Relaxed surfaces of AsGe5Si2SbHg (P3m1)

Miller indices refer to the conventional cell with roughly a = 3.9 Å, c = 37.6 Å. A slab's termination, or an adsorbate's site, needn't be the most stable one. Unless it was free, the lattice is the bulk crystal's, which may come from another functional.

A (0001) slab (2 As, 10 Ge, 2 Hg, 2 Sb and 4 Si atoms), relaxed in r2SCAN with the first 13 atoms held:
20
Lattice="3.9395 0 0 -1.9698 3.4117 0 0 0 48.3427" pbc="T T F"
Si 0 2.274 11.657
Si 0 2.274 14.009
Ge 1.97 1.137 14.801
Ge 1.97 1.137 17.26
Ge 0 0 18.1
Ge 0 0 20.544
Sb 0 2.274 21.831
Hg 1.97 1.137 24.828
Hg 0 2.274 27.216
As 0 0 30.22
Ge 0 2.274 31.295
Ge 0 2.274 33.75
Si 1.97 1.137 34.537
Sb 1.97 1.137 7.148
Ge 0 0 8.429
Ge 0 0 10.873
Si 1.97 1.137 36.889
Ge 0 0 37.673
Ge 0 0 40.126
As 0 2.274 41.195

A (11-20) slab (12 As, 60 Ge, 12 Hg, 12 Sb and 24 Si atoms), relaxed in r2SCAN with the first 40 atoms held:
120
Lattice="6.8234 0 0 0 37.5136 0 0 0 24.1288" pbc="T T F"
Ge 5.686 1.059 11.08
Ge 5.686 3.515 11.08
Si 1.137 4.301 11.08
Si 1.137 6.653 11.08
Ge 3.412 7.44 11.08
Ge 3.412 9.897 11.08
As 5.686 10.967 11.08
Sb 1.137 14.418 11.08
Ge 3.412 15.701 11.08
Ge 3.412 18.148 11.08
Si 5.686 18.935 11.08
Si 5.686 21.287 11.08
Ge 1.137 22.079 11.08
Ge 1.137 24.538 11.08
Ge 3.412 25.378 11.08
Ge 3.412 27.822 11.08
Sb 5.686 29.109 11.08
Hg 1.137 32.106 11.08
Hg 5.686 34.494 11.08
As 3.412 37.498 11.08
Ge 2.274 1.059 13.049
Ge 2.274 3.515 13.049
Si 4.549 4.301 13.049
Si 4.549 6.653 13.049
Ge 0 7.44 13.049
Ge 0 9.897 13.049
As 2.274 10.967 13.049
Sb 4.549 14.418 13.049
Ge 0 15.701 13.049
Ge 0 18.148 13.049
Si 2.274 18.935 13.049
Si 2.274 21.287 13.049
Ge 4.549 22.079 13.049
Ge 4.549 24.538 13.049
Ge 0 25.378 13.049
Ge 0 27.822 13.049
Sb 2.274 29.109 13.049
Hg 4.549 32.106 13.049
Hg 2.274 34.494 13.049
As 0 37.498 13.049
Ge 3.714 25.322 6.61
Ge 3.235 18.772 6.724
Ge 5.44 3.62 6.796
Ge 3.623 7.25 6.833
Ge 1.495 22.032 6.803
Sb 5.705 29.279 6.951
Sb 1.551 14.505 7.232
Ge 3.221 16.451 7.445
Ge 3.731 27.643 7.442
As 3.567 37.361 7.37
Si 0.812 4.358 7.532
As 5.506 11.003 7.463
Si 5.477 19.205 7.539
Ge 1.609 24.392 7.505
Si 1.463 6.507 7.63
Si 6.178 21.328 7.623
Ge 5.418 1.352 7.77
Ge 3.691 9.532 7.783
Hg 1.22 32.426 7.821
Hg 4.88 31.988 7.953
Hg 4.276 34.786 8.188
Sb 4.369 14.535 8.838
Si 4.607 4.247 9.048
Ge 0.033 15.669 9.021
Ge 4.474 24.665 8.976
Ge 0.009 25.422 9.035
Ge 6.798 27.914 9.014
Sb 2.315 29.138 9.023
Ge 2.323 3.466 9.125
Si 4.484 6.633 9.06
As 2.233 10.929 9.118
Ge 0.061 18.128 9.122
Si 2.336 18.958 9.055
Si 2.244 21.34 9.055
Ge 4.534 22.167 9.122
As 0.036 37.485 9.142
Ge 2.302 1 9.166
Ge 6.746 7.455 9.15
Ge 6.797 9.897 9.164
Hg 1.815 34.866 9.905
Hg 5.227 34.866 14.224
Ge 5.714 1 14.963
Ge 5.735 3.466 15.004
Ge 3.335 7.455 14.978
Ge 3.385 9.897 14.965
As 5.645 10.929 15.011
Ge 3.473 18.128 15.007
Ge 1.122 22.167 15.007
As 3.448 37.485 14.987
Si 1.196 4.247 15.081
Si 1.073 6.633 15.068
Ge 3.445 15.669 15.107
Si 5.748 18.958 15.074
Si 5.656 21.34 15.074
Ge 3.421 25.422 15.094
Ge 3.386 27.914 15.115
Sb 5.727 29.138 15.105
Ge 1.062 24.665 15.153
Sb 0.957 14.535 15.29
Hg 0.864 34.786 15.941
Hg 1.469 31.988 16.176
Ge 0.279 9.532 16.346
Hg 4.631 32.426 16.308
Ge 2.006 1.352 16.359
Si 4.874 6.507 16.499
Si 2.766 21.328 16.506
Si 4.224 4.358 16.597
Si 2.066 19.205 16.589
Ge 5.02 24.392 16.624
As 2.095 11.003 16.666
Ge 6.633 16.451 16.684
Ge 0.32 27.643 16.687
As 0.155 37.361 16.759
Sb 4.962 14.505 16.896
Sb 2.293 29.279 17.178
Ge 2.028 3.62 17.333
Ge 0.211 7.25 17.295
Ge 4.907 22.032 17.325
Ge 6.647 18.772 17.405
Ge 0.302 25.322 17.519

A (0001) slab (2 As, 10 Ge, 2 Hg, 2 Sb and 4 Si atoms), relaxed in r2SCAN with the first 15 atoms held:
20
Lattice="3.9395 0 0 -1.9698 3.4117 0 0 0 48.7902" pbc="T T F"
Si 1.97 1.137 11.457
Si 1.97 1.137 13.809
Ge 0 0 14.596
Ge 0 0 17.053
As 0 2.274 18.123
Sb 1.97 1.137 21.574
Ge 0 0 22.857
Ge 0 0 25.304
Si 0 2.274 26.091
Si 0 2.274 28.443
Ge 1.97 1.137 29.235
Ge 1.97 1.137 31.694
Ge 0 0 32.534
Ge 0 0 34.978
Sb 0 2.274 36.265
As 0 0 7.152
Ge 0 2.274 8.222
Ge 0 2.274 10.673
Hg 1.97 1.137 39.235
Hg 0 2.274 41.595

A (10-12) slab (8 As, 40 Ge, 8 Hg, 8 Sb and 16 Si atoms), relaxed in r2SCAN with the first 30 atoms held:
80
Lattice="3.9395 0 0 0 38.1292 0 0 0 27.5403" pbc="T T F"
Si 1.97 17.205 11.756
Ge 0 23.747 11.79
Ge 1.97 5.489 11.937
Hg 1.97 30.57 11.876
Ge 0 37.136 11.914
Sb 0 12.557 12.067
Si 1.97 19.518 12.177
Ge 0 26.152 12.228
Ge 0 1.423 12.353
Ge 1.97 7.905 12.377
Ge 1.97 13.615 13.415
Ge 0 20.094 13.438
Si 1.97 1.993 13.613
Sb 1.97 27.215 13.577
As 0 8.755 13.687
Ge 1.97 16.024 13.853
Ge 0 22.514 13.878
Si 1.97 4.307 14.034
As 0 35.671 13.959
Hg 1.97 32.513 14.541
Si 0 16.595 15.113
Ge 1.97 23.136 15.147
Hg 0 29.959 15.232
Ge 0 4.878 15.294
Ge 1.97 36.526 15.271
Sb 1.97 11.947 15.423
Si 0 18.908 15.534
Ge 1.97 25.541 15.584
Ge 1.97 0.812 15.71
Ge 0 7.295 15.733
Ge 0 21.948 6.883
As 0 37.219 7.182
Ge 1.97 16.789 7.652
Hg 1.97 34.822 7.673
Ge 1.97 23.161 7.755
Sb 1.97 14.119 8.223
Si 1.97 4.546 8.252
Si 0 17.904 8.431
Ge 0 5.908 8.454
Ge 1.97 37.887 8.51
Si 0 20.286 8.748
Ge 0 8.548 8.782
Ge 1.97 25.271 8.902
Ge 1.97 2.227 9.031
Hg 0 33.359 9.326
Sb 0 26.885 9.595
Ge 0 14.307 9.979
Ge 1.97 20.681 10.085
Si 0 2.61 10.34
As 1.97 9.103 10.253
Ge 0 16.679 10.539
Ge 1.97 23.165 10.492
As 1.97 36.429 10.574
Si 0 4.901 10.714
Hg 0 32.972 12.196
Ge 1.97 19.438 16.732
Hg 0 33.28 16.708
Si 0 1.379 16.942
Ge 0 13.075 16.854
As 1.97 8.045 17.084
Ge 0 15.531 17.197
Ge 1.97 21.818 17.195
Si 0 3.67 17.292
Sb 0 26.262 17.312
As 1.97 35.479 17.512
Hg 1.97 30.932 17.769
Si 1.97 16.094 18.454
Ge 1.97 4.002 18.597
Ge 0 21.846 18.627
Si 1.97 18.457 18.945
Ge 1.97 6.547 19.054
Ge 0 35.989 19.065
Ge 0 0.445 19.207
Ge 0 24.247 19.222
Si 1.97 1.757 19.546
Sb 0 12.391 19.458
Ge 1.97 14.099 19.914
Ge 0 19.535 19.921
Sb 1.97 25.772 19.997
As 0 6.411 20.453

A (10-12) slab (8 As, 40 Ge, 8 Hg, 8 Sb and 16 Si atoms), relaxed in r2SCAN with the first 30 atoms held:
80
Lattice="3.9395 0 0 0 38.1292 0 0 0 27.5403" pbc="T T F"
Si 1.97 17.205 11.756
Ge 0 23.747 11.79
Ge 1.97 5.489 11.937
Hg 1.97 30.57 11.876
Ge 0 37.136 11.914
Sb 0 12.557 12.067
Si 1.97 19.518 12.177
Ge 0 26.152 12.228
Ge 0 1.423 12.353
Ge 1.97 7.905 12.377
Ge 1.97 13.615 13.415
Ge 0 20.094 13.438
Si 1.97 1.993 13.613
Sb 1.97 27.215 13.577
As 0 8.755 13.687
Ge 1.97 16.024 13.853
Ge 0 22.514 13.878
Si 1.97 4.307 14.034
As 0 35.671 13.959
Hg 1.97 32.513 14.541
Si 0 16.595 15.113
Ge 1.97 23.136 15.147
Hg 0 29.959 15.232
Ge 0 4.878 15.294
Ge 1.97 36.526 15.271
Sb 1.97 11.947 15.423
Si 0 18.908 15.534
Ge 1.97 25.541 15.584
Ge 1.97 0.812 15.71
Ge 0 7.295 15.733
Ge 0 21.948 6.881
As 0 37.221 7.177
Ge 1.97 16.792 7.646
Hg 1.97 34.823 7.712
Ge 1.97 23.161 7.755
Si 1.97 4.552 8.212
Sb 1.97 14.118 8.224
Si 0 17.903 8.429
Ge 0 5.907 8.452
Ge 1.97 37.908 8.505
Si 0 20.285 8.746
Ge 0 8.543 8.776
Ge 1.97 25.273 8.9
Ge 1.97 2.243 9.032
Hg 0 33.305 9.337
Sb 0 26.889 9.598
Ge 0 14.305 9.981
Ge 1.97 20.682 10.085
As 1.97 9.099 10.25
Si 0 2.613 10.342
Ge 0 16.678 10.536
Ge 1.97 23.168 10.492
As 1.97 36.439 10.566
Si 0 4.908 10.709
Hg 0 32.984 12.213
Ge 1.97 19.433 16.736
Hg 0 33.316 16.704
Si 0 1.375 16.937
Ge 0 13.08 16.858
As 1.97 8.028 17.093
Ge 0 15.536 17.197
Ge 1.97 21.817 17.196
Si 0 3.664 17.286
Sb 0 26.28 17.277
As 1.97 35.484 17.518
Hg 1.97 30.961 17.744
Si 1.97 16.105 18.454
Ge 1.97 3.952 18.597
Ge 0 21.836 18.629
Ge 1.97 6.494 19.044
Si 1.97 18.465 18.953
Ge 0 36.013 19.078
Ge 0 0.462 19.187
Ge 0 24.241 19.216
Sb 0 12.392 19.459
Si 1.97 1.741 19.666
Ge 1.97 14.104 19.908
Ge 0 19.535 19.954
Sb 1.97 25.772 19.96
As 0 6.391 20.448

A (01-14) slab (8 As, 40 Ge, 8 Hg, 8 Sb and 16 Si atoms), relaxed in r2SCAN with the first 25 atoms held:
80
Lattice="3.9395 0 0 0 39.9188 0 0 0 27.0029" pbc="T T F"
Si 1.97 18.183 11.247
Ge 0 21.526 11.241
Ge 1.97 25.015 11.182
Ge 0 14.755 11.284
Hg 1.97 35.137 12.34
Ge 0 2.525 13.312
Si 1.97 5.864 13.308
Ge 0 9.301 13.268
As 1.97 38.737 13.451
Si 0 21.559 13.649
Ge 1.97 25.003 13.606
Ge 0 28.478 13.552
Ge 1.97 18.221 13.653
Sb 0 14.327 13.86
As 1.97 10.695 13.971
Si 1.97 3.653 14.112
Ge 0 6.992 14.108
Ge 0 0.218 14.152
Sb 1.97 30.077 14.181
Hg 0 33.282 14.225
Ge 1.97 22.692 14.447
Ge 0 26.181 14.388
Ge 1.97 15.921 14.49
Si 0 19.35 14.453
Hg 0 36.304 15.546
Ge 1.97 21.315 6.344
Ge 1.97 14.735 7.04
Ge 0 22.396 7.22
As 1.97 7.279 7.528
Si 1.97 1.114 7.623
Sb 1.97 26.41 7.551
Ge 0 5.672 7.697
Si 0 15.848 7.842
Ge 0 24.688 7.97
Si 0 18.136 8.088
Ge 1.97 19.547 8.112
Sb 0 10.873 8.19
Hg 0 31.5 8.331
Ge 0 39.786 8.299
Ge 1.97 12.627 8.429
Ge 1.97 7.955 9.862
Hg 0 34.434 9.909
As 0 38.008 10.024
Ge 1.97 1.522 10.072
Si 0 4.854 10.05
Ge 1.97 27.18 10.123
Ge 0 17.111 10.391
Si 1.97 20.352 10.419
Ge 0 23.867 10.353
As 0 9.344 10.572
Sb 0 28.78 10.839
Si 0 2.647 10.86
Ge 1.97 5.807 10.985
Sb 1.97 13.046 11.004
Hg 1.97 31.986 10.979
Ge 1.97 39.174 11.047
Ge 1.97 3.617 16.424
Ge 1.97 10.194 16.368
Si 0 6.827 16.591
As 0 39.857 16.627
Ge 0 18.408 16.736
Si 1.97 23.43 16.733
Ge 0 24.804 16.839
Ge 1.97 30.372 16.795
Ge 0 27.182 16.997
Sb 0 32.099 17.007
Sb 1.97 16.676 17.105
Ge 1.97 1.351 17.277
Si 0 4.583 17.329
Ge 1.97 7.946 17.382
As 0 11.391 17.353
Ge 0 20.657 17.617
Hg 1.97 35.124 17.757
Ge 1.97 28.192 18.047
Si 1.97 21.712 18.349
Ge 0 9.658 19.106
Hg 1.97 38.047 19.07
Ge 0 3.465 19.572
As 1.97 1.875 19.69
Si 1.97 8.421 19.816

A (01-14) slab (8 As, 40 Ge, 8 Hg, 8 Sb and 16 Si atoms), relaxed in r2SCAN with the first 25 atoms held:
80
Lattice="3.9395 0 0 0 39.9188 0 0 0 27.0029" pbc="T T F"
Si 1.97 18.183 11.247
Ge 0 21.526 11.241
Ge 1.97 25.015 11.182
Ge 0 14.755 11.284
Hg 1.97 35.137 12.34
Ge 0 2.525 13.312
Si 1.97 5.864 13.308
Ge 0 9.301 13.268
As 1.97 38.737 13.451
Si 0 21.559 13.649
Ge 1.97 25.003 13.606
Ge 0 28.478 13.552
Ge 1.97 18.221 13.653
Sb 0 14.327 13.86
As 1.97 10.695 13.971
Si 1.97 3.653 14.112
Ge 0 6.992 14.108
Ge 0 0.218 14.152
Sb 1.97 30.077 14.181
Hg 0 33.282 14.225
Ge 1.97 22.692 14.447
Ge 0 26.181 14.388
Ge 1.97 15.921 14.49
Si 0 19.35 14.453
Hg 0 36.304 15.546
Ge 1.97 21.309 6.353
Ge 1.97 14.729 7.036
Ge 0 22.417 7.191
As 1.97 7.275 7.523
Si 1.97 1.13 7.626
Sb 1.97 26.414 7.552
Ge 0 5.668 7.691
Si 0 15.842 7.831
Ge 0 24.694 7.971
Si 0 18.129 8.088
Ge 1.97 19.538 8.115
Sb 0 10.872 8.162
Hg 0 31.544 8.333
Ge 0 39.796 8.3
Ge 1.97 12.621 8.419
Ge 1.97 7.961 9.857
Hg 0 34.454 9.938
Si 0 4.861 10.047
As 0 38.013 10.018
Ge 1.97 1.526 10.076
Ge 1.97 27.181 10.127
Ge 0 17.111 10.391
Si 1.97 20.352 10.419
Ge 0 23.865 10.354
As 0 9.359 10.559
Sb 0 28.783 10.842
Si 0 2.655 10.862
Ge 1.97 5.815 10.985
Sb 1.97 13.044 10.995
Hg 1.97 31.991 10.996
Ge 1.97 39.176 11.047
Ge 1.97 3.616 16.423
Ge 1.97 10.191 16.367
Si 0 6.818 16.592
As 0 39.851 16.626
Ge 0 18.418 16.739
Si 1.97 23.467 16.722
Ge 0 24.848 16.794
Ge 1.97 30.39 16.795
Sb 0 32.119 17.011
Sb 1.97 16.685 17.106
Ge 0 27.215 17.079
Ge 1.97 1.348 17.273
Si 0 4.577 17.338
Ge 1.97 7.943 17.38
As 0 11.39 17.354
Ge 0 20.664 17.628
Hg 1.97 35.121 17.765
Ge 1.97 28.245 18.088
Si 1.97 21.736 18.324
Ge 0 9.654 19.107
Hg 1.97 38.046 19.067
Ge 0 3.467 19.593
As 1.97 1.871 19.684
Si 1.97 8.418 19.817
